Relaxed structures: Fm-3m Ag(110) on Cmc21 ZrGeTe4(010)

4 cells of Ag(110) on 1 of ZrGeTe4(010), with [001] along [100]; the film is strained by −2.1% and −4.0% in the plane and +3.4% along its normal. The learned potential PET-MAD placed the film on the substrate, for up to three pairs of terminations. DFT then relaxed up to 6 Å on each side of the interface, with the rest of the substrate held and the rest of the film rigid, and the same atoms of each slab alone.

The interface (32 Ag, 6 Ge, 24 Te and 6 Zr atoms), relaxed in r2SCAN+rVV10:
68
Lattice="3.9951 0 0 0 11.0912 0 0 0 50.4" pbc="T T F"
Te 0.006 10.726 7.602
Te 0.002 2.08 8.839
Te 1.993 8.044 9.196
Zr 1.999 0.023 9.722
Te 1.996 4.697 10.842
Ge 3.994 7.691 10.957
Ge 1.997 2.131 11.641
Te 0.003 10.258 11.76
Zr 0 5.552 12.867
Te 0 2.52 13.385
Te 1.998 7.613 13.718
Te 1.998 5.219 15.051
Te 1.998 10.764 15.644
Te 1.998 2.068 16.977
Te 0 8.065 17.309
Zr 0 0.006 17.827
Te 0 4.695 18.961
Ge 1.998 7.665 19.06
Ge 0 2.119 19.762
Te 1.998 10.241 19.861
Zr 1.998 5.552 20.995
Te 1.998 2.52 21.513
Te 0 7.613 21.845
Te 0 5.219 23.178
Te 0 10.764 23.771
Te 0 2.068 25.105
Te 1.998 8.065 25.437
Zr 1.998 11.08 25.913
Te 1.998 4.752 27.195
Ge 0 7.714 27.243
Ge 1.997 2.11 27.746
Te 0 10.288 27.957
Zr 0.001 5.614 29.271
Te 3.994 2.38 29.519
Te 1.998 7.774 29.921
Te 1.999 4.435 31.168
Ag 0.003 8.223 32.12
Ag 0.004 10.977 32.294
Ag 0.004 2.592 32.568
Ag 0.002 5.546 32.699
Ag 2.001 9.581 33.697
Ag 2.002 1.221 33.911
Ag 2 6.889 33.966
Ag 2.001 4.029 34.102
Ag 0.003 8.229 35.336
Ag 0.004 10.957 35.343
Ag 0.004 2.636 35.479
Ag 0.003 5.458 35.534
Ag 2.001 9.594 36.844
Ag 2.002 1.251 36.902
Ag 2.001 6.852 36.934
Ag 2.001 4.041 36.97
Ag 0.004 2.663 38.416
Ag 0.004 5.435 38.416
Ag 0.004 8.208 38.416
Ag 0.004 10.981 38.416
Ag 1.999 1.28 39.897
Ag 1.999 4.052 39.897
Ag 1.999 6.825 39.897
Ag 1.999 9.598 39.897
Ag 0 2.662 41.424
Ag 0 5.434 41.424
Ag 0 8.207 41.424
Ag 0 10.98 41.424
Ag 1.996 1.275 42.832
Ag 1.996 4.048 42.832
Ag 1.996 6.821 42.832
Ag 1.996 9.594 42.832

The slab of Cmc21 ZrGeTe4(010) alone (6 Ge, 24 Te and 6 Zr atoms), relaxed in r2SCAN+rVV10:
36
Lattice="3.9951 0 0 0 11.0912 0 0 0 38.4" pbc="T T F"
Te 0.006 10.726 7.397
Te 0.002 2.08 8.634
Te 1.993 8.044 8.991
Zr 1.999 0.023 9.517
Te 1.996 4.697 10.637
Ge 3.994 7.691 10.752
Ge 1.997 2.131 11.436
Te 0.003 10.258 11.555
Zr 0 5.552 12.662
Te 0 2.52 13.18
Te 1.998 7.613 13.513
Te 1.998 5.219 14.846
Te 1.998 10.764 15.439
Te 1.998 2.068 16.772
Te 0 8.065 17.104
Zr 0 0.006 17.622
Te 0 4.695 18.756
Ge 1.998 7.665 18.855
Ge 0 2.119 19.557
Te 1.998 10.241 19.656
Zr 1.998 5.552 20.79
Te 1.998 2.52 21.308
Te 0 7.613 21.64
Te 0 5.219 22.974
Te 0 10.764 23.566
Te 0 2.068 24.9
Te 1.998 8.065 25.232
Zr 1.998 0.007 25.75
Te 1.997 4.687 26.866
Ge 0 7.676 26.982
Ge 1.997 2.122 27.688
Te 0 10.245 27.78
Zr 3.994 5.56 28.891
Te 3.994 2.511 29.447
Te 1.997 7.611 29.795
Te 1.997 5.186 31.045

The strained slab of Fm-3m Ag(110) alone (32 Ag atoms), relaxed in r2SCAN+rVV10:
32
Lattice="3.9951 0 0 0 11.0912 0 0 0 24" pbc="T T F"
Ag 0.001 2.665 6.835
Ag 0.001 5.438 6.835
Ag 0.001 8.211 6.835
Ag 0.001 10.983 6.836
Ag 2 1.279 8.244
Ag 2.001 4.052 8.244
Ag 2.001 6.824 8.243
Ag 2.001 9.597 8.246
Ag 0.005 2.667 9.775
Ag 0.005 5.44 9.775
Ag 0.004 8.213 9.775
Ag 0.004 10.986 9.776
Ag 2.003 1.28 11.255
Ag 2.003 4.052 11.254
Ag 2.003 6.825 11.255
Ag 2.003 9.598 11.255
Ag 0.006 2.666 12.75
Ag 0.006 5.438 12.75
Ag 0.006 8.211 12.75
Ag 0.006 10.984 12.75
Ag 2.001 1.283 14.23
Ag 2.001 4.055 14.23
Ag 2.001 6.828 14.23
Ag 2.001 9.601 14.23
Ag 0.002 2.665 15.758
Ag 0.002 5.438 15.758
Ag 0.002 8.21 15.758
Ag 0.002 10.983 15.758
Ag 1.998 1.278 17.165
Ag 1.998 4.051 17.165
Ag 1.998 6.824 17.165
Ag 1.998 9.597 17.165
